Relaxed structures: amorphous Ta38Ga26Ti22Si14 oxide

A learned potential made each cell by melting and quenching, and DFT then relaxed it at 0 K.

A cell of the glass, with its volume free (Ga8O66Si5Ta12Ti7), relaxed in r2SCAN+rVV10:
98
Lattice="10.7281 0 0 0 10.7281 0 0 0 10.7281" pbc="T T T"
O 8.517 3.878 0.116
O 9.953 6.123 0.079
O 3.533 5.022 0.172
O 10.491 8.646 0.155
O 0.658 0.621 0.815
O 7.977 7.767 0.83
O 6.955 1.839 0.892
Si 9.537 7.486 0.871
O 5.257 7.503 1.102
O 2.19 8.46 1.217
O 5.614 10.214 1.396
O 9 10.55 1.399
Ta 2.184 1.532 1.462
O 3.514 3.144 1.632
Ti 4.118 9.064 1.579
Si 3.045 4.716 1.723
O 1.437 4.742 1.822
O 3.15 0.05 1.851
O 6.573 4.771 1.887
Si 6.174 0.871 1.986
Ti 8.119 3.84 2.037
Ga 5.669 6.234 2.414
O 10.218 7.373 2.352
O 9.147 2.288 2.502
Ga 1.037 8.34 2.63
Si 8.861 0.738 2.747
O 9.236 5.022 2.695
O 3.868 5.665 2.757
O 5.197 1.769 2.899
O 1.446 1.932 3.126
Ti 0.287 5.416 3.084
O 7.298 0.532 3.191
O 3.909 8.345 3.198
O 1.639 6.775 3.479
O 9.799 0.14 3.958
O 1.353 9.443 3.97
Ga 1.019 0.444 4.09
O 6.15 6.852 4.098
O 7.085 3.258 4.295
O 0.572 4.415 4.468
Ta 3.249 7.072 4.524
Ta 5.744 1.847 4.773
O 8.839 8.076 4.846
O 5.284 10.695 4.969
O 3.715 5.422 5.297
Ga 9.472 9.715 5.422
O 4.213 2.702 5.509
Ta 7.402 7.106 5.475
O 0.985 1.216 5.731
Ga 0.502 3.019 5.66
O 4.269 8.228 5.741
O 1.782 7.169 5.854
O 9.448 2.943 6.016
Ti 7.814 3.51 6.036
O 7.984 5.453 6.024
Si 4.402 9.825 6.011
O 2.906 10.409 6.077
O 6.71 2.064 6.417
O 8.142 10.476 6.423
O 0.096 9.539 6.634
Ta 3.762 4.148 6.681
O 1.804 3.653 6.838
O 7.026 8.105 7.028
O 5.533 4.608 7.143
Ta 1.461 10.655 7.338
O 5.218 10.1 7.428
Ta 1.391 6.998 7.631
O 2.898 5.798 7.859
Ta 7.293 9.849 7.942
O 10.36 6.332 8.022
O 0.686 1.558 8.095
O 2.075 8.716 8.074
O 8.008 3.785 8.376
O 3.118 0.432 8.495
O 3.543 3.381 8.572
Ti 1.526 2.963 8.702
Ga 6.337 5.108 8.706
O 6.631 0.885 8.928
O 8.748 9.696 9.104
O 0.143 3.996 9.172
Ta 9.379 5.166 9.321
O 7.709 6.238 9.283
O 5.265 6.556 9.297
O 0.772 10.198 9.309
Ta 4.678 10.613 9.331
O 6.149 9.164 9.525
Ga 3.527 6.298 9.591
O 1.801 6.984 9.75
O 9.16 1.478 9.798
Ta 7.518 2.431 9.831
O 5.849 3.65 9.856
Ti 1.733 8.794 10.15
Ti 4.091 3.13 10.343
O 3.638 9.274 10.264
O 2.156 2.5 10.413
Ga 6.543 7.566 10.387
Ta 9.924 10.597 10.445
O 4.532 1.376 10.532

A cell of the glass, with its volume free (Ga9O68Si4Ta13Ti7), relaxed in r2SCAN+rVV10:
101
Lattice="11.0693 0 0 0 11.0693 0 0 0 11.0693" pbc="T T T"
O 9.842 7.736 0.071
Ta 6.28 3.102 0.192
Ta 10.139 3.432 0.225
O 9.254 5.107 0.32
O 3.265 10.046 0.296
O 6.453 4.908 0.543
O 1.685 7.341 0.606
Ta 6.158 6.874 0.7
Ta 3.454 8.03 0.704
O 5.438 8.784 0.708
Si 9.32 6.584 1.048
Ga 5.505 10.641 0.951
Ta 2.704 3.333 1.221
O 0.546 4.011 1.281
O 1.028 10.734 1.279
O 7.285 10.666 1.322
O 9.733 10.814 1.346
O 4.619 3.103 1.504
O 9.442 2.312 1.572
O 7.834 7.002 1.569
O 6.898 2.147 1.757
O 2.289 1.736 1.994
O 4.656 6.906 2.034
Ti 2.679 10.874 2.134
O 4.519 0.349 2.334
Ta 8.315 0.833 2.259
O 2.619 4.913 2.301
O 10.319 6.307 2.286
O 3.172 8.882 2.486
Ta 0.878 5.512 2.836
Ti 10.94 10.674 2.867
Ti 5.457 2.149 3.18
O 10.815 8.98 3.29
O 9.557 0.518 3.69
Ti 4.256 7.702 3.744
O 1.639 10.598 3.713
O 6.825 0.752 3.81
O 6.388 3.561 3.783
O 1.491 7.006 3.757
O 0.322 4.385 4.174
O 5.863 7.933 4.367
Ti 1.242 8.754 4.375
O 4.162 2.127 4.485
O 3.848 6.173 4.554
O 7.985 9.589 4.817
O 1.29 1.915 4.958
O 3.238 8.813 5.093
Si 7.117 10.896 5.163
Ga 6.741 4.47 5.274
Ga 7.324 8.036 5.463
O 9.518 2.846 5.562
Ta 0.256 3.372 5.828
O 2.411 4.016 5.815
O 7.681 5.996 5.775
Ta 2.911 1.98 5.906
O 0.338 8.785 5.887
O 5.7 10.37 5.862
O 5.105 4.609 6.096
O 7.884 0.821 6.157
Ta 3.36 5.534 6.247
O 3.125 0.188 6.253
Si 8.438 2.25 6.631
Ta 4.096 9.625 6.602
O 7.188 3.326 6.74
O 2.058 6.732 6.657
O 0.026 4.864 6.869
O 4.662 7.889 7.336
O 7.594 7.942 7.269
O 1.297 2.422 7.4
Ga 1.087 8.07 7.375
O 4.271 2.366 7.469
Si 7.707 6.342 7.478
Ga 5.52 3.939 7.79
O 2.332 9.376 7.753
O 9.237 2.12 8.008
O 6.329 5.687 8.116
O 3.876 5.36 8.224
O 8.876 5.755 8.353
O 6.614 0.934 8.532
Ga 10.626 5.438 8.509
O 4.484 10.423 8.481
O 0.39 7.112 8.808
Ta 4.836 1.194 8.967
Ta 4.809 6.877 8.976
Ga 1.354 2.514 9.249
Ga 8.272 1.234 9.264
O 2.714 0.888 9.363
O 5.447 3.206 9.508
Ti 2.684 10.108 9.466
O 11.053 4.008 9.589
O 3.524 8.28 9.725
O 9.273 10.92 9.844
O 6.46 7.3 9.957
O 0.815 9.697 9.95
O 2.547 3.332 10.448
O 0.078 1.73 10.51
O 8.038 2.693 10.491
Ga 0.42 7.923 10.473
O 5.309 1.105 10.848
O 4.313 6.36 10.837
Ti 10.729 10.999 10.843

A cell of the glass, with its volume free (Ga8O66Si5Ta12Ti7), relaxed in r2SCAN+rVV10:
98
Lattice="10.8874 0 0 0 10.8874 0 0 0 10.8874" pbc="T T T"
Si 8.458 5.31 0.106
O 7.788 3.828 0.237
O 1.744 10.399 0.234
O 1.071 2.015 0.312
Si 1.688 8.757 0.442
Ti 5.627 10.269 0.424
O 6.073 1.397 0.494
Ta 0.252 3.704 0.644
O 1.799 4.722 0.616
Ta 5.47 6.583 0.586
O 7.298 6.271 0.72
O 0.215 8.206 0.664
O 3.566 2.472 0.885
O 9.828 5.541 1.006
O 9.826 0.227 1.112
Ga 2.765 0.863 1.239
O 4.993 4.729 1.302
O 5.544 8.459 1.269
O 2.63 8.42 1.715
O 4.231 10.561 1.716
Ga 10.235 7.166 1.906
Ta 8.534 10.047 1.867
O 8.737 8.237 2.076
O 6.758 10.633 2.228
O 10.391 3.254 2.263
Ti 6.333 1.648 2.476
O 4.657 6.722 2.515
O 7.893 2.303 2.738
O 1.812 0.692 2.767
Ta 4.168 8.596 2.796
O 2.618 4.527 3.149
O 5.083 2.918 3.215
Ta 4.602 4.806 3.32
O 10.867 7.064 3.609
O 9.107 10.686 3.602
Ti 9.464 2.846 3.819
O 0.728 9.612 3.963
O 6.193 5.217 4.16
O 5.162 9.441 4.214
O 5.904 1.019 4.267
O 8.937 4.364 4.447
O 3.344 7.775 4.364
O 0.48 2.354 4.5
Ta 1.414 0.507 4.559
Ti 2.022 3.663 4.623
Si 0.174 8.269 4.654
O 2.926 1.799 4.862
O 3.985 4.145 5.12
Si 5.897 10.525 5.134
O 8.712 1.734 5.245
Ta 4.748 2.356 5.415
Ga 7.565 5.254 5.39
Ti 9.044 10.629 5.379
O 9.68 8.707 5.47
O 7.314 10 5.626
O 2.603 10.172 5.614
O 1.399 4.815 5.747
O 1.189 7.817 5.91
O 10.852 0.22 5.97
O 6.47 2.984 6.025
O 7.369 6.91 6.023
Ti 2.992 8.481 5.986
O 5.038 0.384 6.333
Ga 8.842 7.571 6.747
Ta 8.066 2.477 6.951
Ga 1.239 6.165 6.99
O 10.137 6.285 7.045
O 4.008 2.636 7.131
O 8.245 4.418 7.076
O 8.727 0.531 7.324
O 10.003 2.838 7.492
O 2.963 6.902 7.517
O 4.176 8.973 7.515
Ga 10.8 1.13 7.616
O 1.674 1.488 7.733
Ga 4.769 10.637 8.136
O 8.771 8.668 8.242
Si 3.025 2.118 8.302
Ta 9.924 4.704 8.295
O 0.82 5.165 8.514
O 6.55 10.457 8.47
O 7.4 2.167 8.739
Ta 8.288 10.267 8.93
Ta 3.882 7.716 9.044
O 3.882 0.998 9.106
O 10.223 0.217 9.201
O 2.728 3.389 9.268
O 8.76 5.728 9.459
O 5.659 7.254 9.633
O 5.256 3.843 9.788
O 2.295 8.211 9.919
O 10.113 3.627 9.979
O 4.631 9.547 9.995
Ti 6.585 2.8 10.24
O 3.771 6.126 10.483
Ga 0.197 0.48 10.773
Ta 3.531 4.075 10.817
O 7.682 10.001 10.811

A cell of the glass, with its volume free (Ga9O68Si4Ta13Ti7), relaxed in r2SCAN+rVV10:
101
Lattice="11.0259 0 0 0 11.0259 0 0 0 11.0259" pbc="T T T"
O 6.677 7.23 0.039
O 9.358 8.302 0.202
Ti 5.331 10.177 0.33
O 2.113 4.301 0.418
O 9.227 1.719 0.797
O 5.025 5.239 0.764
O 10.305 5.72 0.783
Ta 4.952 7.148 0.781
Ta 3.902 3.722 0.977
O 0.344 10.945 1.107
O 2.926 7.066 1.156
Ga 2.124 1.125 1.298
O 5.803 0.389 1.493
Ti 0.379 3.996 1.478
Ti 10.052 7.205 1.539
Ta 1.361 9.549 1.601
O 2.989 10.393 1.575
O 5.146 8.896 1.794
O 3.634 2.039 1.875
O 0.988 2.435 1.934
O 0.708 7.776 2.214
O 5.549 3.442 2.281
Si 9.111 2.069 2.387
O 9.56 3.685 2.372
O 5.479 6.752 2.716
Ti 5.813 1.676 2.787
O 3.458 4.868 2.771
O 0.708 5.183 2.841
O 7.606 1.867 2.899
Ta 2.266 6.299 2.856
O 9.087 6.841 3.153
Ga 5.574 4.983 3.262
O 9.526 9.558 3.281
O 10.1 1.378 3.418
Ga 9.107 4.989 3.594
O 1.233 10.256 3.604
Ta 5.053 8.457 3.785
O 6.914 8.821 3.79
O 3.231 7.54 3.854
O 7.341 4.767 4.002
O 3.927 9.996 4.163
Ga 10.486 10.851 4.173
O 5.328 1.359 4.468
Ta 8.697 8.379 4.496
Si 2.433 10.168 4.751
O 5.138 5.303 5.072
O 1.922 5.581 5.112
O 10.001 5.039 5.167
O 2.44 0.656 5.433
O 10.245 8.531 5.63
Ga 4.105 1.542 5.739
O 3.433 3.247 5.654
Ga 6.952 5.381 5.717
O 5.245 8.069 5.677
O 7.707 7.084 5.775
O 1.927 9.085 5.798
O 8.003 9.681 5.933
O 10.537 0.204 6.029
Ta 3.462 4.973 6.118
O 0.68 3.005 6.206
Ta 0.374 4.876 6.353
Ga 0.974 1.263 6.549
Ti 0.607 8.45 6.909
Ta 6.641 8.549 6.892
O 7.7 4.49 7.086
O 0.325 6.737 7.065
Ga 9.195 10.426 7.321
O 4.354 1.543 7.535
O 4.735 5.401 7.498
O 2.144 4.965 7.591
O 5.743 10.003 7.558
O 1.773 0.557 8.11
O 8.13 0.588 8.219
O 10.675 4.487 8.197
O 2.251 8.382 8.228
O 8.269 8.837 8.246
O 10.836 9.714 8.226
O 6.29 7.301 8.396
Ti 8.098 4.599 8.809
Si 5.401 5.973 8.827
Ga 6.596 10.966 8.891
O 2.171 2.963 8.99
Ta 3.497 1.572 9.186
Ta 1.147 4.469 9.369
O 6.405 4.878 9.443
O 8.701 6.279 9.364
Ti 0.767 10.812 9.493
O 10.51 1.02 9.633
O 8.576 3.005 9.584
O 4.966 0.368 9.849
O 4.193 6.458 9.811
O 1.401 6.284 9.866
Ta 2.588 7.771 9.869
Ta 8.044 7.945 9.926
O 4.302 2.899 10.342
Si 9.738 2.254 10.389
O 6.872 9.731 10.375
O 2.259 0.714 10.475
O 10.914 3.416 10.605
O 4.188 8.729 10.594
O 1.364 9.093 10.662

A cell of the glass, with its volume free (Ga8O68Si5Ta12Ti8), relaxed in r2SCAN+rVV10:
101
Lattice="11.1079 0 0 0 11.1079 0 0 0 11.1079" pbc="T T T"
O 10.659 7.623 0.059
O 4.675 4.875 0.388
Ga 8.916 7.399 0.571
O 2.902 8.803 0.611
O 3.18 1.921 0.846
O 7.505 5.987 0.909
O 8.711 1.726 1.01
O 8.118 9.103 1.379
O 2.654 4.387 1.612
Ta 9.342 10.771 1.745
O 5.05 9.971 1.784
Ti 3.935 8.456 2.008
O 5.75 7.656 2.087
Ga 4.28 5.278 2.211
O 9.356 6.746 2.36
O 1.9 10.831 2.37
Ta 3.065 1.21 2.511
O 10.566 9.488 2.515
Ta 6.616 9.429 2.64
O 9.715 3.991 2.699
Ti 7.11 6.319 2.73
O 3.362 6.811 2.652
Ga 9.063 2.354 2.752
O 7.623 11.085 2.82
O 5.925 5.065 2.942
O 10.14 0.88 2.95
O 4.862 1.381 2.995
Si 2.041 4.112 3.105
O 1.903 2.515 3.283
O 0.877 5.183 3.418
Ta 10.066 5.542 3.63
Ta 1.032 9.554 3.552
O 7.543 2.521 3.71
O 3.336 9.202 3.694
O 7.312 8.101 3.917
O 3.256 4.685 4.035
O 1.289 7.79 3.981
Ta 6.378 1.249 4.321
O 8.087 5.729 4.326
O 5.629 10.329 4.291
Ti 2.612 6.463 4.573
O 3.07 0.291 4.844
Si 4.088 10.097 4.862
O 10.147 6.89 5.109
O 0.452 10.241 5.194
O 5.265 2.273 5.415
O 3.956 7.048 5.424
O 10.321 4.562 5.499
Ta 8.202 7.337 5.517
O 7.403 0.561 5.783
O 0.779 1.942 5.925
O 8.974 9.061 5.978
O 1.647 5.843 6.287
Ti 1.956 0.755 6.417
O 4.183 9.567 6.358
Ga 10.533 3.007 6.481
O 6.584 7.218 6.48
O 0.315 7.946 6.837
Ta 10.601 9.574 6.844
Ta 10.837 6.014 6.891
Ga 4.895 7.966 6.939
O 8.918 2.422 6.973
O 4.177 4.459 6.96
Ti 4.689 2.762 7.053
O 3.214 1.648 7.308
O 8.866 6.508 7.25
Ti 7.967 1.027 7.456
O 0.938 10.808 7.633
Ti 3.001 5.596 7.725
O 0.009 4.182 7.826
O 6.291 2.615 7.931
O 9.455 10.975 7.858
O 3.82 7.055 8.101
O 6.222 0.275 8.267
O 6.088 8.48 8.502
Ti 7.361 7.043 8.552
O 11.017 6.365 8.814
O 10.515 9.06 8.884
O 10.952 1.761 9.239
O 6.526 5.602 9.153
O 3.703 9.789 9.335
Ga 5.485 10.001 9.291
O 2.79 4.847 9.365
Ta 10.898 11.067 9.438
O 8.083 1.553 9.576
Ga 11.004 3.604 9.58
O 1.683 8.04 9.615
Ta 6.012 1.71 9.691
O 4.325 2.633 9.729
Si 0.093 7.737 9.665
O 8.243 7.599 9.94
Si 2.48 9.316 10.214
O 1.388 10.544 10.314
O 9.414 3.827 10.457
O 5.758 0.158 10.683
Si 8.444 2.606 10.77
O 1.244 3.416 10.768
Ta 3.08 3.672 10.832
O 6.871 3.184 10.922
Ga 6.408 5.037 10.859
O 9.906 10.8 11.06

A cell of the glass, with its volume free (Ga9O68Si4Ta13Ti7), relaxed in r2SCAN+rVV10:
101
Lattice="11.0928 0 0 0 11.0928 0 0 0 11.0928" pbc="T T T"
O 6.799 3.174 0.195
Ga 7.443 4.971 0.277
O 6.901 9.766 0.536
Ti 2.947 7.748 0.656
Ti 8.606 8.963 0.652
O 4.491 1.792 0.761
O 5.769 5.507 0.822
Ga 5.059 3.527 0.879
O 7.831 7.276 0.945
O 1.538 8.95 0.961
O 2.073 3.449 1.128
O 1.652 0.471 1.185
O 10.701 4.812 1.231
O 2.198 6.259 1.222
Ga 2.852 1.84 1.44
O 9.438 10.448 1.574
O 4.433 7.761 1.758
O 9.892 7.942 1.857
O 8.195 4.798 2.044
Ti 1.455 4.763 2.056
O 9.551 2.155 2.165
Ga 0.419 8.583 2.366
Ti 5.139 5.94 2.477
O 4.777 4.078 2.746
Ta 8.453 6.81 2.753
Ta 9.964 0.496 2.929
Ta 9.582 3.918 3.086
O 6.022 9.422 3.234
O 3.053 9.929 3.243
O 2.911 1.741 3.343
O 6.633 6.389 3.301
O 0.363 10.205 3.292
O 0.349 3.774 3.375
Ti 4.403 8.737 3.448
O 2.522 4.841 3.564
O 0.995 7.305 3.551
O 9.695 5.799 3.8
O 8.28 8.372 3.832
Ta 1.929 0.216 3.98
O 4.183 6.888 3.962
O 8.564 0.142 4.106
O 0.247 1.28 4.256
Ta 3.525 3.548 4.531
Ta 7.348 9.866 4.568
O 9.36 3.125 4.809
O 6.01 0.008 5.127
O 4.959 2.397 5.107
Ga 0.288 3.075 5.205
Ta 0.687 6.884 5.329
O 4.536 8.828 5.465
O 2.124 2.89 5.552
O 2.365 10.911 5.704
O 4.13 4.905 5.771
O 0.541 5.07 5.809
O 10.262 7.959 5.754
Ta 4.418 6.787 5.885
Si 5.733 1.334 5.995
O 2.342 7.299 5.997
O 6.241 6.688 6.21
O 7.964 9.342 6.294
O 7.135 1.922 6.491
Ga 3.785 10.121 6.565
O 8.348 4.622 6.874
Si 9.182 8.438 6.885
O 4.719 0.596 7.124
Ta 8.716 2.812 7.118
O 10.786 3.171 7.114
O 9.518 0.949 7.63
Ga 7.356 5.992 7.563
Ta 0.692 4.736 7.87
O 0.338 6.612 7.929
O 4.212 6.739 7.875
O 8.635 7.291 7.867
O 10.132 9.365 7.851
O 2.499 4.612 8.101
O 3.41 9.267 8.102
O 4.798 3.009 8.254
Ga 4.346 1.354 8.833
O 8.09 2.867 8.832
Ta 4.393 4.74 8.822
O 6.198 5.364 8.869
Si 4.143 8.055 8.858
Ta 9.794 10.951 9.088
Ti 10.927 7.961 9.232
O 5.585 8.663 9.365
O 2.828 0.713 9.553
O 0.113 4.405 9.64
O 1.167 9.065 9.563
O 5.829 0.631 9.722
O 0.241 0.369 9.958
Ga 7.255 1.857 10.11
O 3.393 7.276 10.059
O 8.489 0.514 10.214
O 9.503 9.08 10.173
O 8.859 5.212 10.329
O 4.047 4.317 10.526
O 10.953 6.793 10.587
Ti 5.528 10.041 10.569
Ta 1.894 10.594 10.642
Si 10.395 5.266 10.783
O 3.741 9.801 11.061
